Relaxed crystal structures

Mg2Be17 (R-3m), relaxed in r2SCAN:
{"group": "R-3m", "cell": {"a": 7.484, "c": 10.963}, "sites": [["Mg", "6c", 0, 0, 0.3412], ["Be", "6c", 0, 0, 0.0989], ["Be", "9d", 0.5, 0, 0.5], ["Be", "18f", 0.292, 0, 0], ["Be", "18h", 0.5015, 0.4985, 0.16]]}

Mg9Be (Pmmn), relaxed in r2SCAN:
{"group": "Pmmn", "origin": 2, "cell": {"a": 15.436, "b": 4.997, "c": 5.427}, "sites": [["Be", "2a", 0.25, 0.25, 0.0575], ["Mg", "2b", 0.25, 0.75, 0.3703], ["Mg", "4f", 0.4418, 0.25, 0.0781], ["Mg", "4f", 0.6531, 0.25, 0.1027], ["Mg", "4f", 0.3449, 0.25, 0.5697], ["Mg", "4f", 0.547, 0.25, 0.5862]]}

Be27S26 (F-43m), relaxed in r2SCAN:
{"group": "F-43m", "cell": {"a": 14.537}, "sites": [["Be", "16e", 0.0789, 0.0789, 0.0789], ["Be", "16e", 0.4167, 0.4167, 0.4167], ["Be", "4d", 0.75, 0.75, 0.75], ["Be", "48h", 0.0834, 0.0834, 0.7504], ["Be", "24g", 0.0833, 0.25, 0.25], ["S", "48h", 0.165, 0.165, 0.0001], ["S", "24f", 0.3332, 0, 0], ["S", "16e", 0.3334, 0.3334, 0.3334], ["S", "16e", 0.6667, 0.6667, 0.6667]]}

BeS (R3m), relaxed in r2SCAN:
{"group": "R3m", "cell": {"a": 10.373, "c": 25.243}, "sites": [["S", "3a", 0, 0, 0.3333], ["S", "3a", 0, 0, 0.6671], ["S", "18c", 0.3351, 0.0014, 0.0007], ["S", "9b", 0.2221, 0.7779, 0.1112], ["S", "9b", 0.5554, 0.4446, 0.1117], ["S", "9b", 0.889, 0.111, 0.1099], ["S", "9b", 0.1105, 0.8895, 0.8892], ["S", "9b", 0.4442, 0.5558, 0.8883], ["S", "9b", 0.7773, 0.2227, 0.8887], ["Be", "3a", 0, 0, 0.4178], ["Be", "3a", 0, 0, 0.7517], ["Be", "18c", 0.3313, 0.0038, 0.0865], ["Be", "9b", 0.2216, 0.7784, 0.194], ["Be", "9b", 0.5542, 0.4458, 0.1946], ["Be", "9b", 0.8902, 0.1098, 0.1904], ["Be", "9b", 0.1373, 0.8627, 0.9665], ["Be", "9b", 0.4443, 0.5557, 0.9715], ["Be", "9b", 0.7773, 0.2227, 0.9712]]}

BeS (Cc), relaxed in r2SCAN:
{"group": "Cc", "cell": {"a": 11.467, "b": 24.226, "c": 11.405, "beta": 129.52}, "sites": [["S", "4a", 0.8322, 0.0356, 0.1657], ["S", "4a", 0.6643, 0.0357, 0.3354], ["S", "4a", 0.4961, 0.036, 0.4979], ["S", "4a", 0.333, 0.0359, 0.665], ["S", "4a", 0.1652, 0.0359, 0.8293], ["Be", "4a", 0.8416, 0.0526, 0.3408], ["Be", "4a", 0.7056, 0.0334, 0.547], ["Be", "4a", 0.5412, 0.0358, 0.7057], ["Be", "4a", 0.3706, 0.0361, 0.8737], ["Be", "4a", 0.2569, 0.0367, 0.0457], ["S", "4a", 0.1649, 0.1077, 0.3287], ["S", "4a", 0.0005, 0.1073, 0.5008], ["S", "4a", 0.8342, 0.1067, 0.6676], ["S", "4a", 0.6657, 0.1069, 0.8342], ["S", "4a", 0.4998, 0.1077, -0.0005], ["S", "4a", 0.3329, 0.1081, 0.1677], ["Be", "4a", 0.846, 0.1244, 0.8474], ["Be", "4a", 0.7112, 0.1062, 0.0474], ["Be", "4a", 0.5404, 0.1083, 0.2074], ["Be", "4a", 0.3685, 0.1077, 0.3762], ["Be", "4a", 0.2057, 0.1074, 0.5302], ["Be", "4a", 0.0486, 0.1067, 0.7153], ["S", "4a", 0.0014, 0.1795, 0.0017], ["S", "4a", 0.8344, 0.1787, 0.168], ["S", "4a", 0.6675, 0.1786, 0.334], ["S", "4a", 0.5017, 0.1785, 0.5013], ["S", "4a", 0.3321, 0.1783, 0.6662], ["S", "4a", 0.1663, 0.1797, 0.8321], ["Be", "4a", 0.0464, 0.1773, 0.2161], ["Be", "4a", 0.8767, 0.1795, 0.3761], ["Be", "4a", 0.7077, 0.1791, 0.541], ["Be", "4a", 0.5382, 0.1793, 0.7073], ["Be", "4a", 0.3751, 0.1786, 0.8749], ["Be", "4a", 0.2078, 0.1789, 0.0386], ["S", "4a", 0.1668, 0.2508, 0.3338], ["S", "4a", 0.0007, 0.2504, 0.5005], ["S", "4a", 0.8333, 0.2504, 0.6667], ["Be", "4a", 0.8743, 0.2514, 0.8755], ["Be", "4a", 0.7097, 0.2498, 0.0432], ["Be", "4a", 0.5416, 0.2496, 0.2081]]}

BeS (Cc), relaxed in r2SCAN:
{"group": "Cc", "cell": {"a": 5.963, "b": 24.217, "c": 17.982, "beta": 109.75}, "sites": [["S", "4a", 0.4913, 0.0356, 0.167], ["S", "4a", 0.0055, 0.0365, 0.3334], ["S", "4a", 0.4962, 0.0357, 0.5001], ["S", "4a", -0.0022, 0.0358, 0.6674], ["S", "4a", 0.5024, 0.0361, 0.8358], ["Be", "4a", 0.8535, 0.0365, 0.2046], ["Be", "4a", 0.3877, 0.0377, 0.3788], ["Be", "4a", 0.837, 0.0533, 0.5501], ["Be", "4a", 0.3776, 0.0338, 0.7075], ["Be", "4a", 0.8492, 0.0352, 0.8455], ["S", "4a", 0.4952, 0.1073, 0.0001], ["S", "4a", -0.0021, 0.1074, 0.1669], ["S", "4a", 0.4989, 0.1083, 0.333], ["S", "4a", 0.003, 0.1077, 0.4998], ["S", "4a", 0.5002, 0.1071, 0.6672], ["S", "4a", 0.005, 0.1077, 0.8342], ["Be", "4a", 0.8362, 0.1248, 0.05], ["Be", "4a", 0.3797, 0.1054, 0.2078], ["Be", "4a", 0.8703, 0.1073, 0.3744], ["Be", "4a", 0.3809, 0.106, 0.5415], ["Be", "4a", 0.8748, 0.1082, 0.7082], ["Be", "4a", 0.3889, 0.1089, 0.8792], ["S", "4a", 0.0023, 0.1791, -0.0004], ["S", "4a", 0.4995, 0.1786, 0.1668], ["S", "4a", 0.0005, 0.1784, 0.334], ["S", "4a", 0.5009, 0.179, 0.5005], ["S", "4a", 0.0003, 0.1789, 0.6665], ["S", "4a", 0.4994, 0.1793, 0.8324], ["Be", "4a", 0.3805, 0.1776, 0.0416], ["Be", "4a", 0.8738, 0.1789, 0.2095], ["Be", "4a", 0.3768, 0.1788, 0.3757], ["Be", "4a", 0.8757, 0.1796, 0.5415], ["Be", "4a", 0.3763, 0.1786, 0.7079], ["Be", "4a", 0.8713, 0.1791, 0.8746], ["S", "4a", 0.5007, 0.2503, 0.0001], ["S", "4a", 0, 0.2498, 0.1667], ["S", "4a", 0.5002, 0.2503, 0.3335], ["Be", "4a", 0.8759, 0.251, 0.0418], ["Be", "4a", 0.3759, 0.2495, 0.2083], ["Be", "4a", 0.876, 0.2497, 0.3754]]}

BeS (P21), relaxed in r2SCAN:
{"group": "P2_1", "cell": {"a": 24.078, "b": 4.888, "c": 12.474, "beta": 123.52}, "sites": [["S", "2a", 0.0605, 0.0125, 0.0835], ["S", "2a", 0.3436, -0.0118, 0.0835], ["S", "2a", 0.4878, -0.0079, 0.0828], ["S", "2a", 0.6313, -0.0098, 0.0826], ["S", "2a", 0.7745, -0.0089, 0.083], ["S", "2a", 0.9171, 0.0127, 0.0852], ["Be", "2a", 0.1187, 0.3198, 0.0855], ["Be", "2a", 0.4138, 0.23, 0.0845], ["Be", "2a", 0.5588, 0.238, 0.0804], ["Be", "2a", 0.7001, 0.2449, 0.0748], ["Be", "2a", 0.8518, 0.2006, 0.1253], ["Be", "2a", 0.9888, 0.2689, 0.0872], ["S", "2a", 0.0372, 0.5098, 0.2511], ["S", "2a", 0.1802, 0.5115, 0.2534], ["S", "2a", 0.321, 0.4898, 0.2503], ["S", "2a", 0.4634, 0.4908, 0.2494], ["S", "2a", 0.6061, 0.4944, 0.247], ["S", "2a", 0.7495, 0.4979, 0.2489], ["S", "2a", 0.8943, 0.5098, 0.2539], ["Be", "2a", 0.1099, 0.7641, 0.257], ["Be", "2a", 0.2693, 0.7001, 0.2961], ["Be", "2a", 0.3907, 0.7476, 0.2459], ["Be", "2a", 0.5331, 0.7421, 0.2468], ["Be", "2a", 0.6762, 0.7444, 0.2448], ["Be", "2a", 0.8171, 0.7581, 0.2459], ["Be", "2a", 0.9661, 0.7504, 0.2539], ["S", "2a", 0.0118, 0.0063, 0.4158], ["S", "2a", 0.1552, 0.0052, 0.4192], ["S", "2a", 0.2995, 0.0072, 0.4229], ["S", "2a", 0.4408, -0.0041, 0.4169], ["S", "2a", 0.582, -0.0047, 0.4133], ["S", "2a", 0.7255, 0, 0.4146], ["S", "2a", 0.8694, 0.0034, 0.4179], ["Be", "2a", 0.0848, 0.2555, 0.4199], ["Be", "2a", 0.2289, 0.2462, 0.4255], ["Be", "2a", 0.3726, 0.2586, 0.417], ["Be", "2a", 0.511, 0.2501, 0.4158], ["Be", "2a", 0.6507, 0.2464, 0.4087], ["Be", "2a", 0.7949, 0.2513, 0.4108], ["Be", "2a", 0.9403, 0.253, 0.4192]]}

BeS (Pc), relaxed in r2SCAN:
{"group": "Pc", "cell": {"a": 8.417, "b": 10.384, "c": 15.076, "beta": 111.87}, "sites": [["S", "2a", 0.4289, 0.0832, 0.1446], ["S", "2a", 0.8602, 0.0847, 0.2874], ["S", "2a", 0.2849, 0.0838, 0.4283], ["S", "2a", 0.713, 0.0826, 0.5718], ["S", "2a", 0.1459, 0.0831, 0.7163], ["S", "2a", 0.5717, 0.0845, 0.8599], ["Be", "2a", 0.6712, 0.0848, 0.145], ["Be", "2a", 0.1143, 0.0842, 0.291], ["Be", "2a", 0.5264, 0.0872, 0.4267], ["Be", "2a", 0.9581, 0.123, 0.5899], ["Be", "2a", 0.3959, 0.0787, 0.7123], ["Be", "2a", 0.7787, 0.0833, 0.8238], ["S", "2a", 0.0021, 0.2505, 0.5], ["S", "2a", 0.4286, 0.2499, 0.6429], ["S", "2a", 0.8584, 0.2515, 0.7855], ["S", "2a", 0.2846, 0.2502, 0.9291], ["S", "2a", 0.7125, 0.25, 0.0716], ["S", "2a", 0.1446, 0.2501, 0.2147], ["S", "2a", 0.572, 0.252, 0.3581], ["Be", "2a", 0.2568, 0.2456, 0.4974], ["Be", "2a", 0.6752, 0.2527, 0.6417], ["Be", "2a", 0.1185, 0.2526, 0.7915], ["Be", "2a", 0.5259, 0.2539, 0.9271], ["Be", "2a", 0.9569, 0.2896, 0.0886], ["Be", "2a", 0.399, 0.2457, 0.2133], ["Be", "2a", 0.818, 0.2507, 0.358], ["S", "2a", 0.001, 0.4167, -0.0012], ["S", "2a", 0.4287, 0.4161, 0.1428], ["S", "2a", 0.8586, 0.4166, 0.2868], ["S", "2a", 0.2864, 0.4169, 0.4296], ["S", "2a", 0.7149, 0.4178, 0.5716], ["S", "2a", 0.1425, 0.4176, 0.7134], ["S", "2a", 0.5707, 0.4176, 0.8565], ["Be", "2a", 0.2569, 0.4124, -0.0022], ["Be", "2a", 0.6769, 0.4176, 0.1444], ["Be", "2a", 0.1112, 0.4177, 0.2881], ["Be", "2a", 0.5347, 0.417, 0.4281], ["Be", "2a", 0.9656, 0.4173, 0.5717], ["Be", "2a", 0.3935, 0.4175, 0.7134], ["Be", "2a", 0.8174, 0.4175, 0.8569]]}

MgBe19S20 (Cc), relaxed in r2SCAN:
{"group": "Cc", "cell": {"a": 6.003, "b": 24.531, "c": 17.981, "beta": 109.95}, "sites": [["S", "4a", 0.4878, 0.0352, 0.1673], ["S", "4a", 0.0105, 0.0452, 0.3297], ["S", "4a", 0.4925, 0.0374, 0.4986], ["S", "4a", -0.0087, 0.0364, 0.667], ["S", "4a", 0.4652, 0.0362, 0.8341], ["Be", "4a", 0.8494, 0.0374, 0.2032], ["Be", "4a", 0.3812, 0.0405, 0.3766], ["Be", "4a", 0.8309, 0.0559, 0.5506], ["Be", "4a", 0.3722, 0.0339, 0.7081], ["Mg", "4a", 0.8784, 0.0349, 0.8706], ["S", "4a", 0.4938, 0.1091, -0.0014], ["S", "4a", -0.005, 0.1081, 0.1645], ["S", "4a", 0.5023, 0.1092, 0.3318], ["S", "4a", 0, 0.1086, 0.4993], ["S", "4a", 0.4974, 0.1073, 0.6674], ["S", "4a", 0.0098, 0.1163, 0.8317], ["Be", "4a", 0.8325, 0.128, 0.0491], ["Be", "4a", 0.378, 0.1055, 0.2063], ["Be", "4a", 0.8717, 0.1111, 0.3728], ["Be", "4a", 0.3778, 0.1068, 0.5416], ["Be", "4a", 0.8719, 0.1097, 0.7075], ["Be", "4a", 0.3818, 0.1117, 0.877], ["S", "4a", 0.0006, 0.1809, -0.0016], ["S", "4a", 0.4984, 0.1785, 0.1655], ["S", "4a", 0.0018, 0.1805, 0.3327], ["S", "4a", 0.4985, 0.1788, 0.4996], ["S", "4a", -0.0018, 0.1798, 0.665], ["S", "4a", 0.5021, 0.1804, 0.8312], ["Be", "4a", 0.3786, 0.1788, 0.0405], ["Be", "4a", 0.8726, 0.1794, 0.2079], ["Be", "4a", 0.3767, 0.1782, 0.3743], ["Be", "4a", 0.8729, 0.1803, 0.5404], ["Be", "4a", 0.3746, 0.1789, 0.7067], ["Be", "4a", 0.8719, 0.1832, 0.8729], ["S", "4a", 0.4988, 0.2506, -0.0012], ["S", "4a", -0.0013, 0.25, 0.1655], ["S", "4a", 0.5012, 0.2479, 0.3321], ["Be", "4a", 0.8736, 0.2518, 0.0407], ["Be", "4a", 0.3745, 0.2489, 0.2068], ["Be", "4a", 0.8757, 0.2501, 0.3737]]}

BeS (Cc), relaxed in r2SCAN:
{"group": "Ia", "cell": {"a": 15.103, "b": 24.256, "c": 6.876, "beta": 103.57}, "sites": [["S", "4a", -0.0063, 0.0357, 0.5153], ["S", "4a", 0.3321, 0.0357, 0.1753], ["S", "4a", 0.3298, 0.0366, 0.669], ["S", "4a", 0.667, 0.0367, 0.3358], ["S", "4a", 0.6663, 0.0362, 0.8367], ["Be", "4a", 0.1012, 0.036, 0.7388], ["Be", "4a", 0.4186, 0.0356, 0.47], ["Be", "4a", 0.3951, 0.0532, 0.9542], ["Be", "4a", 0.7471, 0.0369, 0.6206], ["Be", "4a", 0.7469, 0.0358, 0.1343], ["S", "4a", 0.5, 0.1075, 0.005], ["S", "4a", 0.4995, 0.1072, 0.5031], ["S", "4a", 0.8334, 0.1074, 0.1744], ["S", "4a", 0.8319, 0.1086, 0.6724], ["S", "4a", 0.1644, 0.1081, 0.3331], ["S", "4a", 0.1668, 0.1079, 0.8363], ["Be", "4a", 0.5866, 0.1054, 0.301], ["Be", "4a", 0.5814, 0.1067, 0.7919], ["Be", "4a", 0.9196, 0.1071, 0.47], ["Be", "4a", 0.8979, 0.125, 0.9567], ["Be", "4a", 0.2464, 0.1098, 0.6148], ["Be", "4a", 0.2468, 0.1085, 0.1379], ["S", "4a", 0.0009, 0.1799, 0.0052], ["S", "4a", 0.0001, 0.1787, 0.5034], ["S", "4a", 0.3336, 0.1787, 0.1696], ["S", "4a", 0.3339, 0.1793, 0.6705], ["S", "4a", 0.6651, 0.1795, 0.3376], ["S", "4a", 0.6652, 0.1781, 0.8388], ["Be", "4a", 0.0876, 0.1779, 0.3007], ["Be", "4a", 0.0831, 0.1786, 0.7922], ["Be", "4a", 0.4164, 0.1785, 0.4619], ["Be", "4a", 0.4163, 0.1802, 0.9625], ["Be", "4a", 0.7472, 0.1796, 0.6284], ["Be", "4a", 0.7481, 0.1789, 0.1322], ["S", "4a", 0.5, 0.2504, 0.0044], ["S", "4a", 0.8323, 0.2498, 0.171], ["S", "4a", 0.1666, 0.2511, 0.3372], ["Be", "4a", 0.5826, 0.2504, 0.2967], ["Be", "4a", 0.9165, 0.2485, 0.4633], ["Be", "4a", 0.2502, 0.2497, 0.1293]]}
